Relaxed point defects in Sb2F7 (P21/m)

Each is one defect in a periodic cell, named by the atoms that it adds and removes. Nearby atoms may have rearranged, and its site needn't be the most stable one. Unless it was free, the lattice is the bulk crystal's, which may come from another functional.

One F vacancy (F83Sb24, charge +1), loosely relaxed in r2SCAN+rVV10:
107
Lattice="0 10.7265 0 3.6727 0 10.6311 13.9921 0 -0.029" pbc="T T T"
F 1.073 6.266 0.409
F 5.804 6.291 0.435
F 1.072 9.823 0.41
F 5.803 9.797 0.434
F 10.349 6.271 0.494
F 10.345 9.816 0.491
F 7.713 8.045 0.595
F 2.921 8.045 0.705
F 12.138 8.047 0.687
Sb 2.898 2.682 0.809
Sb 7.616 2.682 0.801
Sb 12.182 2.681 0.795
F 1.504 1.365 1.546
F 1.504 3.999 1.545
F 10.903 1.326 1.636
F 6.235 1.364 1.559
F 6.235 4 1.562
F 10.902 4.036 1.641
F 13.323 5.491 2.237
F 13.323 10.598 2.24
F 4.021 5.477 2.267
F 5.192 8.045 2.311
F 9.814 8.045 2.338
F 14.486 8.044 2.254
F 4.021 10.615 2.266
F 8.673 5.466 2.377
Sb 1.184 6.01 2.388
Sb 5.869 5.997 2.411
Sb 1.184 10.08 2.389
Sb 5.869 10.094 2.409
F 8.673 10.623 2.376
Sb 10.513 6.005 2.523
Sb 10.512 10.079 2.52
F 8.109 2.682 3.543
F 12.802 2.682 3.527
F 3.428 2.684 3.593
F 2.674 8.046 4.031
F 7.36 8.045 4.027
F 12.033 8.045 3.983
F 5.643 1.326 4.307
F 10.306 1.32 4.294
F 14.998 1.32 4.273
F 5.641 4.044 4.311
F 10.307 4.043 4.295
F 14.998 4.042 4.273
F 14.209 6.699 4.741
F 14.208 9.392 4.742
F 4.839 6.669 4.769
F 9.536 6.695 4.767
F 4.839 9.427 4.764
F 9.537 9.394 4.765
Sb 13.928 2.681 5.045
Sb 4.578 2.683 5.086
Sb 9.228 2.682 5.061
Sb 3.803 8.049 5.542
Sb 13.127 8.045 5.536
Sb 8.454 8.045 5.571
F 3.517 1.349 5.939
F 8.161 1.33 5.869
F 12.859 1.331 5.859
F 3.517 4.016 5.941
F 8.162 4.035 5.869
F 12.859 4.031 5.86
F 7.384 6.688 6.343
F 12.045 6.684 6.289
F 7.385 9.405 6.341
F 12.044 9.405 6.29
F 2.677 6.731 6.359
F 2.678 9.373 6.354
F 5.676 2.682 6.637
F 10.337 2.682 6.6
F 15.037 2.681 6.592
F 9.588 8.046 7.081
F 14.225 8.045 7.083
F 4.91 8.053 7.061
Sb 16.362 0.328 8.034
Sb 16.363 5.035 8.028
Sb 7.177 0.654 8.192
Sb 11.829 0.659 8.162
Sb 7.177 4.711 8.191
Sb 11.829 4.704 8.162
F 9.026 0.135 8.31
F 13.697 0.121 8.302
F 7.875 2.683 8.31
F 12.524 2.681 8.286
F 9.026 5.229 8.311
F 13.696 5.241 8.301
F 4.227 5.495 8.269
F 4.226 10.601 8.275
F 6.856 6.729 9.043
F 11.508 6.731 8.975
F 15.944 6.723 9.049
F 6.856 9.362 9.044
F 11.507 9.359 8.976
F 15.946 9.359 9.04
Sb 5.462 8.045 9.773
Sb 10.127 8.044 9.758
F 16.579 1.11 9.867
F 5.423 2.68 9.877
F 10.122 2.683 9.894
F 16.59 4.24 9.853
Sb 14.466 8.042 9.954
F 11.926 0.886 10.144
F 14.514 2.685 10.061
F 11.928 4.478 10.144
F 7.269 0.913 10.174
F 7.266 4.451 10.174

One F vacancy (F83Sb24, charge -1), loosely relaxed in r2SCAN+rVV10:
107
Lattice="0 10.7265 0 3.6727 0 10.6311 13.9921 0 -0.029" pbc="T T T"
F 1.083 6.346 0.412
F 1.079 9.744 0.41
F 5.832 6.291 0.493
F 10.337 6.284 0.452
F 2.98 8.047 0.472
F 5.828 9.798 0.491
F 10.341 9.809 0.455
F 7.725 8.047 0.614
F 12.134 8.044 0.728
Sb 2.889 2.681 0.795
Sb 12.325 2.683 0.805
Sb 7.596 2.682 0.852
F 1.551 1.369 1.522
F 1.551 3.992 1.522
F 10.871 1.308 1.62
F 6.24 1.386 1.598
F 6.24 3.978 1.6
F 10.868 4.058 1.616
F 4.016 5.421 2.226
F 5.212 8.045 2.239
F 14.336 8.044 2.219
F 4.016 10.669 2.227
F 13.344 5.562 2.295
F 9.84 8.046 2.312
F 13.344 10.528 2.296
F 8.693 5.466 2.391
Sb 1.214 6.12 2.398
Sb 1.214 9.971 2.395
F 8.695 10.626 2.393
Sb 5.819 6.025 2.523
Sb 10.548 5.979 2.458
Sb 5.819 10.064 2.522
Sb 10.549 10.112 2.462
F 2.622 8.04 3.291
F 3.477 2.681 3.544
F 8.158 2.68 3.526
F 12.772 2.682 3.581
F 7.417 8.045 3.937
F 12.055 8.044 4.003
F 5.68 1.331 4.312
F 10.349 1.321 4.319
F 14.998 1.328 4.289
F 5.679 4.033 4.314
F 10.348 4.041 4.317
F 14.999 4.034 4.289
F 4.76 6.666 4.528
F 4.766 9.424 4.523
F 9.576 6.701 4.769
F 14.245 6.719 4.769
F 9.576 9.387 4.769
F 14.245 9.368 4.769
Sb 4.587 2.681 5.067
Sb 9.259 2.681 5.06
Sb 13.926 2.681 5.066
Sb 3.565 8.047 5.375
Sb 8.46 8.045 5.526
Sb 13.129 8.044 5.561
F 8.17 1.333 5.839
F 8.169 4.029 5.839
F 3.527 1.344 5.896
F 12.854 1.334 5.886
F 3.526 4.018 5.897
F 12.854 4.029 5.886
F 7.366 6.67 6.226
F 7.366 9.42 6.226
F 12.041 6.681 6.298
F 12.042 9.408 6.298
F 5.676 2.682 6.625
F 10.328 2.682 6.626
F 15.033 2.681 6.603
F 2.435 6.269 6.722
F 2.424 9.825 6.728
F 4.859 8.045 6.886
F 9.513 8.044 7.093
F 14.199 8.042 7.118
Sb 16.42 0.449 8.146
Sb 16.42 4.918 8.142
Sb 11.811 0.646 8.211
Sb 7.139 0.656 8.16
Sb 7.14 4.705 8.161
Sb 11.811 4.719 8.212
F 8.988 0.128 8.264
F 13.665 0.079 8.303
F 7.868 2.681 8.319
F 8.989 5.234 8.263
F 13.664 5.284 8.303
F 12.513 2.681 8.353
F 4.301 5.365 8.395
F 4.3 10.724 8.394
F 6.809 6.738 8.873
F 6.807 9.351 8.87
F 11.431 6.727 8.987
F 11.43 9.363 8.986
F 15.994 6.646 9.167
F 15.995 9.448 9.172
Sb 5.417 8.044 9.62
F 5.44 2.682 9.839
F 10.125 2.683 9.919
Sb 10.069 8.046 9.852
Sb 14.54 8.047 9.916
F 14.689 2.679 10.023
F 7.239 0.842 10.131
F 7.242 4.519 10.132
F 11.927 0.855 10.18
F 16.679 1.052 10.236
F 16.675 4.313 10.231
F 11.928 4.509 10.18

One F vacancy (F83Sb24, atomic moments summing to 0.9 μB), loosely relaxed in r2SCAN+rVV10:
107
Lattice="0 10.7265 0 3.6727 0 10.6311 13.9921 0 -0.029" pbc="T T T"
F 1.054 6.258 0.401
F 1.053 9.838 0.399
F 5.808 6.307 0.477
F 10.366 6.269 0.47
F 5.806 9.784 0.476
F 10.37 9.83 0.473
F 7.723 8.047 0.601
Sb 12.22 2.691 0.72
F 2.86 8.048 0.664
F 12.161 8.047 0.676
Sb 2.916 2.685 0.815
Sb 7.604 2.682 0.827
F 10.92 1.321 1.634
F 1.546 1.369 1.557
F 6.244 1.371 1.59
F 1.546 4.001 1.558
F 6.245 3.994 1.59
F 10.921 4.05 1.632
F 14.446 8.048 2.224
F 4.024 5.456 2.266
F 13.35 5.506 2.271
F 5.175 8.045 2.303
F 9.849 8.049 2.312
F 4.024 10.634 2.267
F 13.351 10.592 2.268
F 8.7 5.467 2.375
Sb 1.207 6.051 2.381
Sb 1.207 10.047 2.378
F 8.703 10.631 2.377
Sb 5.85 6.022 2.488
Sb 10.545 5.999 2.486
Sb 5.849 10.069 2.486
Sb 10.55 10.107 2.489
F 8.132 2.681 3.535
F 12.804 2.685 3.517
F 3.456 2.682 3.564
F 2.599 8.044 3.918
F 7.382 8.047 4.005
F 12.045 8.047 3.983
F 5.668 1.329 4.312
F 10.322 1.322 4.32
F 15.005 1.325 4.27
F 5.672 4.03 4.311
F 10.321 4.041 4.319
F 15.006 4.043 4.27
F 4.867 6.637 4.643
F 4.864 9.452 4.645
F 14.212 6.699 4.748
F 14.213 9.397 4.747
F 9.551 6.701 4.767
F 9.551 9.393 4.769
Sb 13.926 2.684 5.034
Sb 4.585 2.682 5.074
Sb 9.233 2.682 5.069
Sb 3.774 8.043 5.537
Sb 13.134 8.049 5.54
Sb 8.462 8.047 5.564
F 3.514 1.347 5.905
F 8.149 1.333 5.859
F 12.856 1.337 5.85
F 3.518 4.016 5.907
F 8.148 4.03 5.86
F 12.856 4.033 5.85
F 7.388 6.682 6.313
F 12.042 6.693 6.29
F 7.388 9.413 6.314
F 12.042 9.406 6.289
F 2.617 6.546 6.505
F 2.618 9.533 6.501
F 5.663 2.68 6.64
F 10.311 2.683 6.627
F 15.031 2.685 6.58
F 5.003 8.043 7.099
F 9.574 8.047 7.09
F 14.217 8.049 7.095
Sb 16.37 0.33 7.984
Sb 16.368 5.042 7.995
Sb 7.145 0.649 8.193
Sb 11.808 0.649 8.18
Sb 7.146 4.716 8.193
Sb 11.811 4.716 8.179
F 8.995 0.13 8.307
F 13.668 0.095 8.298
F 7.847 2.683 8.317
F 12.499 2.682 8.298
F 8.995 5.236 8.304
F 13.672 5.27 8.296
F 4.246 5.407 8.315
F 4.246 10.683 8.3
F 6.81 6.734 9.024
F 11.465 6.73 8.979
F 6.81 9.358 9.022
F 11.465 9.361 8.978
F 15.958 6.725 9.053
F 15.956 9.39 9.067
Sb 5.397 8.046 9.716
Sb 10.094 8.045 9.81
F 16.56 1.122 9.898
F 5.435 2.687 9.884
F 10.108 2.683 9.919
F 16.531 4.29 9.936
Sb 14.499 8.053 9.933
F 14.488 2.682 10.059
F 7.249 0.891 10.169
F 11.908 0.87 10.152
F 7.253 4.477 10.169
F 11.91 4.495 10.151

One interstitial F atom (F85Sb24, charge -1), relaxed in r2SCAN+rVV10:
109
Lattice="0 10.7265 0 3.6727 0 10.6311 13.9921 0 -0.029" pbc="T T T"
F 1.029 6.358 0.028
F 5.978 6.202 0.421
F 10.54 6.205 0.45
F 1.077 9.926 0.442
F 5.797 9.874 0.409
F 10.466 9.856 0.432
F 2.904 8.089 0.594
F 7.629 8.1 0.672
F 12.275 8.052 0.662
Sb 2.996 2.739 0.827
Sb 7.668 2.663 0.827
Sb 12.335 2.656 0.839
F 6.262 1.382 1.583
F 10.905 1.386 1.591
F 1.547 1.569 1.563
F 6.327 3.986 1.632
F 1.736 4.172 1.599
F 11.007 4.005 1.655
F 4.14 5.463 2.106
F 13.316 0.112 2.242
F 5.245 8.025 2.189
F 8.799 5.494 2.307
F 9.924 8.035 2.261
F 4.046 10.617 2.263
F 8.727 10.597 2.293
Sb 5.95 5.997 2.418
Sb 10.651 6.014 2.436
F 14.271 8.353 2.365
Sb 1.133 10.139 2.408
Sb 5.883 10.087 2.394
Sb 10.585 10.09 2.407
F 13.623 5.402 2.497
Sb 1.467 6.096 2.461
F 8.035 2.692 3.526
F 12.602 2.493 3.612
F 3.339 2.605 3.553
F 2.402 5.467 4.026
F 7.392 8.053 3.953
F 2.645 8.178 3.993
F 11.995 8.071 4.053
F 5.578 1.342 4.263
F 10.213 1.311 4.289
F 14.832 3.777 4.274
F 10.236 4.021 4.305
F 5.5 4.052 4.28
F 14.854 1.152 4.397
F 4.832 6.735 4.656
F 9.555 6.702 4.741
F 4.853 9.408 4.695
F 9.543 9.391 4.746
F 14.232 6.761 4.761
F 14.15 9.449 4.864
Sb 13.76 2.523 5.11
Sb 4.473 2.662 5.059
Sb 9.145 2.671 5.062
Sb 8.455 8.042 5.529
Sb 3.772 8.062 5.512
Sb 13.115 8.039 5.586
F 8.055 1.327 5.833
F 8.063 4.024 5.842
F 12.673 1.195 5.936
F 3.445 1.278 5.871
F 3.374 3.941 5.928
F 12.701 3.897 5.91
F 7.359 6.681 6.244
F 12.052 6.64 6.308
F 2.744 9.431 6.34
F 7.37 9.407 6.266
F 2.712 6.76 6.37
F 11.994 9.334 6.404
F 5.601 2.674 6.581
F 10.231 2.657 6.617
F 14.85 2.56 6.672
F 4.96 8.049 6.976
F 9.541 8.039 7.076
F 14.211 8.018 7.133
Sb 16.446 0.619 8.149
Sb 7.113 0.572 8.226
Sb 11.761 0.616 8.214
Sb 7.121 4.681 8.204
Sb 11.785 4.687 8.21
Sb 16.448 4.669 8.169
F 4.297 5.199 8.188
F 8.967 5.256 8.234
F 4.311 0.136 8.317
F 13.62 0.114 8.332
F 9.003 0.178 8.304
F 3.147 2.646 8.323
F 7.833 2.717 8.339
F 13.63 5.229 8.28
F 12.475 2.66 8.371
F 6.768 6.772 8.928
F 11.453 6.733 9.011
F 16.107 6.704 9.017
F 11.448 9.337 9.018
F 16.104 9.328 8.989
F 6.955 9.397 8.965
Sb 5.352 8.001 9.731
Sb 10.078 8.025 9.809
Sb 14.75 8.014 9.785
F 5.488 2.836 9.924
F 10.13 2.715 9.952
F 14.766 2.73 9.987
F 16.534 0.885 10.136
F 16.656 4.432 10.145
F 7.201 0.907 10.193
F 11.88 0.853 10.206
F 11.966 4.484 10.192
F 7.339 4.554 10.177

One interstitial F atom (F85Sb24, charge +1), loosely relaxed in r2SCAN+rVV10:
109
Lattice="0 10.7265 0 3.6727 0 10.6311 13.9921 0 -0.029" pbc="T T T"
F 1.132 6.223 0.439
F 1.132 9.866 0.44
Sb 12.001 2.679 0.457
F 5.79 6.257 0.452
F 10.511 6.279 0.535
F 5.792 9.832 0.453
F 10.508 9.806 0.533
F 12.373 8.045 0.639
F 2.945 8.044 0.717
F 7.606 8.043 0.712
Sb 3.073 2.681 0.834
Sb 7.557 2.681 0.815
F 13.592 2.675 1.387
F 11.065 1.416 1.532
F 11.068 3.943 1.533
F 1.772 1.325 1.611
F 6.214 1.364 1.623
F 1.77 4.036 1.608
F 6.212 3.998 1.622
F 8.749 5.484 2.307
F 13.367 5.52 2.255
F 5.202 8.044 2.326
F 14.558 8.044 2.263
F 4.059 10.574 2.35
F 8.748 10.602 2.308
F 13.367 10.567 2.258
F 4.058 5.515 2.35
Sb 1.234 5.998 2.42
Sb 5.909 6.023 2.427
F 9.89 8.043 2.366
Sb 1.234 10.09 2.421
Sb 5.909 10.066 2.428
Sb 10.57 6.051 2.531
Sb 10.569 10.034 2.529
F 8.001 2.679 3.522
F 3.399 2.681 3.585
F 12.478 2.681 3.672
F 7.408 8.044 3.999
F 12.069 8.044 4.003
F 2.721 8.043 4.079
F 10.198 1.318 4.213
F 14.828 1.341 4.208
F 10.198 4.042 4.212
F 14.829 4.019 4.207
F 5.6 1.313 4.346
F 5.6 4.047 4.346
F 9.57 6.701 4.739
F 9.571 9.385 4.739
F 4.907 6.683 4.815
F 14.237 6.692 4.781
F 4.907 9.403 4.815
F 14.238 9.394 4.782
Sb 9.151 2.68 5.022
Sb 13.764 2.681 5.021
Sb 4.534 2.68 5.084
Sb 3.846 8.043 5.592
Sb 8.479 8.043 5.563
Sb 13.161 8.043 5.569
F 8.094 1.333 5.85
F 8.093 4.026 5.85
F 3.422 1.319 5.879
F 12.79 1.307 5.918
F 3.422 4.041 5.88
F 12.79 4.056 5.918
F 7.404 6.686 6.317
F 12.063 6.695 6.317
F 7.405 9.402 6.317
F 12.063 9.392 6.317
F 2.75 6.685 6.388
F 2.751 9.402 6.388
F 10.297 2.681 6.527
F 14.951 2.681 6.519
F 5.555 2.681 6.672
F 4.924 8.043 7.138
F 9.618 8.043 7.063
F 14.268 8.043 7.108
Sb 16.408 0.595 7.911
Sb 16.41 4.761 7.911
Sb 11.773 0.626 8.166
Sb 7.159 0.651 8.222
F 2.983 2.68 8.204
Sb 7.159 4.71 8.221
Sb 11.772 4.736 8.165
F 9.002 0.094 8.273
F 4.242 0.198 8.317
F 13.649 0.166 8.327
F 7.865 2.681 8.3
F 12.368 2.681 8.267
F 4.243 5.163 8.316
F 13.648 5.196 8.328
F 9.001 5.267 8.273
F 16.108 6.644 9.025
F 6.785 6.731 9.042
F 11.488 6.742 9.043
F 11.489 9.346 9.044
F 6.787 9.356 9.042
F 16.108 9.44 9.022
F 14.32 2.682 9.803
Sb 5.425 8.044 9.833
Sb 10.103 8.044 9.804
Sb 14.79 8.041 9.822
F 5.548 2.68 9.941
F 9.995 2.68 9.974
F 16.367 1.15 10.084
F 16.372 4.207 10.087
F 7.351 0.872 10.184
F 11.869 0.907 10.152
F 7.35 4.489 10.184
F 11.866 4.456 10.151

One interstitial F atom (F85Sb24, charge +3), loosely relaxed in r2SCAN+rVV10:
109
Lattice="0 10.7265 0 3.6727 0 10.6311 13.9921 0 -0.029" pbc="T T T"
F 3.372 8.047 0.382
F 5.696 6.413 0.466
F 10.821 6.558 0.541
F 5.518 9.986 0.529
F 1.38 6.366 0.57
F 12.959 8.072 0.64
F 10.862 9.6 0.573
F 1.371 9.738 0.606
Sb 12.15 2.715 0.729
Sb 3.047 2.607 0.779
Sb 7.495 2.78 0.84
F 7.339 8.284 0.774
F 1.552 1.485 1.399
F 10.85 1.31 1.491
F 1.781 4.04 1.491
F 10.837 4.088 1.525
F 6.115 4.08 1.61
F 6.261 1.421 1.676
F 13.43 5.472 2.173
F 8.75 5.629 2.21
F 8.757 10.5 2.206
F 13.352 10.51 2.224
F 3.989 5.589 2.343
F 5.105 8.144 2.374
F 10.092 8.053 2.437
F 3.985 0.007 2.461
Sb 1.291 5.903 2.529
Sb 5.839 6.097 2.46
F 14.671 8.054 2.478
Sb 1.207 10.055 2.566
Sb 5.814 10.137 2.584
Sb 10.563 5.964 2.701
Sb 10.573 10.191 2.69
F 12.678 2.524 3.378
F 3.398 2.729 3.423
F 7.97 2.756 3.451
F 7.443 8.064 3.91
F 10.121 1.332 4.105
F 14.894 3.941 4.074
F 2.707 8.064 4.101
F 10.17 4.041 4.187
F 14.87 1.295 4.304
F 5.571 1.378 4.316
F 5.542 4.1 4.3
F 11.923 7.839 4.331
F 9.534 6.643 4.726
F 14.143 6.546 4.812
F 4.922 6.766 4.772
F 14.072 9.339 4.814
F 9.581 9.375 4.754
F 4.886 9.453 4.792
Sb 13.746 2.688 4.939
Sb 4.448 2.736 5.003
Sb 9.073 2.69 4.987
F 12.672 4.129 5.497
Sb 8.441 8.022 5.52
Sb 3.837 8.079 5.618
F 7.994 1.296 5.702
Sb 13.204 7.918 5.709
F 3.355 1.382 5.775
F 12.68 1.382 5.815
F 8.04 4.025 5.824
F 3.322 4.06 5.791
F 7.345 6.691 6.247
F 7.377 9.434 6.198
F 2.813 6.691 6.404
F 2.735 9.423 6.384
F 10.222 2.545 6.454
F 14.809 2.817 6.521
F 5.477 2.752 6.617
F 12.139 6.412 6.611
F 12.085 9.116 6.641
F 14.469 7.873 7.06
F 9.537 8.025 7.05
F 4.964 8.13 7.128
F 10.08 5.041 7.66
Sb 7.049 0.534 7.98
Sb 16.367 0.69 8.01
F 12.194 3.45 7.962
Sb 16.436 4.659 8.052
Sb 11.726 0.582 8.18
F 7.745 2.571 8.177
F 3.103 2.697 8.192
F 4.337 5.141 8.181
F 8.914 0.122 8.26
F 13.583 0.11 8.25
F 4.216 0.188 8.262
Sb 6.738 4.409 8.307
Sb 11.812 5.259 8.305
F 13.641 5.571 8.509
F 6.876 9.285 8.822
F 6.627 6.548 8.929
F 15.999 6.815 9.008
F 11.263 6.975 8.951
F 15.955 9.341 8.966
F 11.16 9.626 9.155
F 13.462 8.153 9.382
F 5.636 3.174 9.668
F 14.637 2.832 9.838
Sb 5.541 8.028 9.803
F 6.913 0.905 9.983
F 16.391 0.939 9.993
F 12.051 1.197 10.029
F 9.942 2.675 10.004
F 7.689 4.47 10.01
F 16.622 4.491 10.021
Sb 9.692 8.311 10.005
F 11.604 4.784 10.136
Sb 15.145 8.08 10.15

One interstitial F atom (F85Sb24, atomic moments summing to 0.9 μB), loosely relaxed in r2SCAN+rVV10:
109
Lattice="0 10.7265 0 3.6727 0 10.6311 13.9921 0 -0.029" pbc="T T T"
F 1.116 6.227 0.433
F 1.115 9.861 0.433
F 5.814 6.238 0.469
F 10.496 6.277 0.499
F 10.492 9.807 0.498
F 5.818 9.85 0.47
Sb 12.002 2.678 0.571
F 12.358 8.045 0.61
F 2.922 8.045 0.692
F 7.612 8.042 0.702
Sb 3.153 2.681 0.828
Sb 7.59 2.681 0.815
F 13.755 2.679 1.411
F 1.88 1.299 1.595
F 6.25 1.369 1.643
F 10.869 1.352 1.617
F 6.249 3.993 1.642
F 10.871 4.006 1.618
F 1.879 4.062 1.594
F 13.369 5.511 2.249
F 13.369 10.578 2.25
F 8.715 5.519 2.314
F 5.226 8.044 2.307
F 9.887 8.042 2.338
F 14.556 8.044 2.261
F 8.714 10.565 2.315
F 4.082 5.517 2.358
Sb 1.237 5.998 2.413
Sb 1.236 10.09 2.413
F 4.082 10.571 2.357
Sb 5.932 6.021 2.451
Sb 10.568 6.017 2.484
Sb 5.932 10.068 2.453
Sb 10.567 10.067 2.483
F 3.43 2.681 3.545
F 8.032 2.68 3.517
F 12.461 2.679 3.669
F 2.753 8.043 4.012
F 7.409 8.044 4.024
F 12.075 8.043 3.997
F 14.815 1.341 4.17
F 14.815 4.018 4.169
F 5.62 1.325 4.337
F 10.198 1.306 4.285
F 5.621 4.036 4.337
F 10.198 4.054 4.285
F 4.92 6.694 4.797
F 9.568 6.698 4.794
F 14.235 6.692 4.767
F 4.92 9.393 4.797
F 9.568 9.389 4.794
F 14.235 9.394 4.767
Sb 9.142 2.68 5.049
Sb 13.768 2.68 5.009
Sb 4.531 2.681 5.079
Sb 3.829 8.043 5.568
Sb 8.48 8.043 5.589
Sb 13.159 8.043 5.557
F 3.43 1.327 5.849
F 3.43 4.035 5.85
F 8.06 1.338 5.854
F 12.792 1.309 5.91
F 8.06 4.023 5.853
F 12.792 4.051 5.909
F 2.734 6.69 6.327
F 7.391 6.69 6.341
F 12.062 6.696 6.315
F 2.734 9.397 6.326
F 7.391 9.397 6.34
F 12.062 9.39 6.316
F 14.964 2.681 6.487
F 10.254 2.681 6.58
F 5.571 2.681 6.662
F 4.913 8.044 7.117
F 9.59 8.044 7.118
F 14.263 8.043 7.093
Sb 16.393 0.628 8.06
Sb 16.393 4.731 8.062
F 8.986 0.093 8.242
Sb 11.764 0.624 8.161
Sb 7.142 0.657 8.218
Sb 7.142 4.705 8.217
Sb 11.763 4.737 8.16
F 8.985 5.269 8.242
F 13.623 0.124 8.321
F 4.251 0.168 8.326
F 3.052 2.68 8.288
F 7.871 2.681 8.3
F 12.352 2.681 8.268
F 4.252 5.191 8.327
F 13.622 5.237 8.321
F 6.76 6.731 9.028
F 11.442 6.744 9.03
F 16.09 6.704 8.975
F 11.443 9.343 9.031
F 6.76 9.357 9.028
F 16.089 9.38 8.972
F 14.416 2.682 9.706
Sb 5.394 8.044 9.808
Sb 10.076 8.044 9.824
Sb 14.758 8.042 9.801
F 5.63 2.68 9.926
F 10 2.68 9.993
F 11.851 0.893 10.145
F 16.387 0.957 10.084
F 16.39 4.399 10.085
F 11.85 4.469 10.145
F 7.39 0.849 10.177
F 7.389 4.513 10.177

One interstitial F atom (F85Sb24, charge +2, atomic moments summing to 0.8 μB), loosely relaxed in r2SCAN+rVV10:
109
Lattice="0 10.7265 0 3.6727 0 10.6311 13.9921 0 -0.029" pbc="T T T"
Sb 11.995 2.683 0.455
F 1.171 6.217 0.517
F 5.757 6.271 0.457
F 5.777 9.833 0.458
F 1.172 9.858 0.512
F 10.582 6.329 0.575
F 12.534 8.043 0.557
F 10.585 9.762 0.577
Sb 2.943 2.671 0.661
F 7.609 8.039 0.745
Sb 7.474 2.686 0.804
F 2.978 8.041 0.756
F 13.612 2.695 1.351
F 11.097 3.957 1.547
F 1.891 1.351 1.632
F 6.095 1.385 1.605
F 11.107 1.406 1.553
F 1.926 4.005 1.648
F 6.113 3.998 1.599
F 8.757 5.49 2.297
F 13.367 5.545 2.283
F 14.574 8.04 2.334
F 13.371 10.539 2.28
F 8.76 10.602 2.296
F 4.037 5.566 2.379
Sb 5.898 6.03 2.432
F 9.9 8.045 2.429
F 5.222 8.053 2.358
Sb 5.899 10.079 2.432
F 4.036 10.533 2.363
Sb 1.222 6.028 2.511
Sb 1.225 10.054 2.506
Sb 10.573 6.049 2.562
Sb 10.575 10.042 2.563
F 3.492 2.665 3.396
F 7.961 2.678 3.561
F 12.456 2.678 3.648
F 12.092 8.041 4.022
F 2.76 8.044 4.07
F 7.403 8.045 4.084
F 10.166 1.316 4.246
F 14.807 1.345 4.156
F 10.165 4.044 4.245
F 14.808 4.009 4.155
F 5.616 1.301 4.314
F 5.611 4.052 4.307
F 4.948 6.687 4.84
F 9.576 6.689 4.796
F 14.257 6.692 4.77
F 4.942 9.411 4.839
F 9.576 9.396 4.798
F 14.259 9.387 4.769
Sb 4.514 2.678 4.984
Sb 9.122 2.68 5.044
Sb 13.746 2.678 4.993
Sb 3.875 8.047 5.599
Sb 8.506 8.042 5.616
Sb 13.184 8.041 5.584
F 3.377 1.327 5.743
F 3.375 4.03 5.736
F 8.055 1.324 5.882
F 12.781 1.302 5.898
F 8.051 4.031 5.882
F 12.782 4.054 5.897
F 12.103 6.687 6.339
F 12.104 9.395 6.34
F 2.768 6.684 6.363
F 7.433 6.687 6.41
F 2.764 9.405 6.365
F 7.435 9.401 6.409
F 14.948 2.68 6.474
F 5.506 2.68 6.602
F 10.239 2.681 6.566
F 9.648 8.043 7.11
F 14.315 8.039 7.097
F 4.932 8.05 7.163
Sb 16.413 0.605 7.866
Sb 16.412 4.761 7.862
Sb 7.141 0.618 8.094
F 3.01 2.682 8.127
Sb 7.142 4.734 8.108
Sb 11.791 0.621 8.17
F 7.749 2.674 8.234
Sb 11.789 4.736 8.168
F 8.979 0.139 8.297
F 4.259 0.22 8.258
F 12.363 2.679 8.254
F 4.257 5.144 8.256
F 8.981 5.213 8.295
F 13.668 0.194 8.363
F 13.665 5.169 8.359
F 16.137 6.619 8.982
F 16.141 9.472 8.988
F 6.798 6.665 9.11
F 11.506 6.731 9.067
F 11.519 9.35 9.067
F 6.795 9.411 9.104
Sb 10.13 8.046 9.826
Sb 14.866 8.046 9.822
F 5.324 2.688 9.917
F 14.26 2.676 9.863
Sb 5.455 8.04 9.886
F 16.357 1.18 10.042
F 9.91 2.685 9.965
F 16.349 4.187 10.036
F 11.815 0.93 10.153
F 7.291 1.049 10.179
F 7.309 4.295 10.184
F 11.822 4.429 10.154
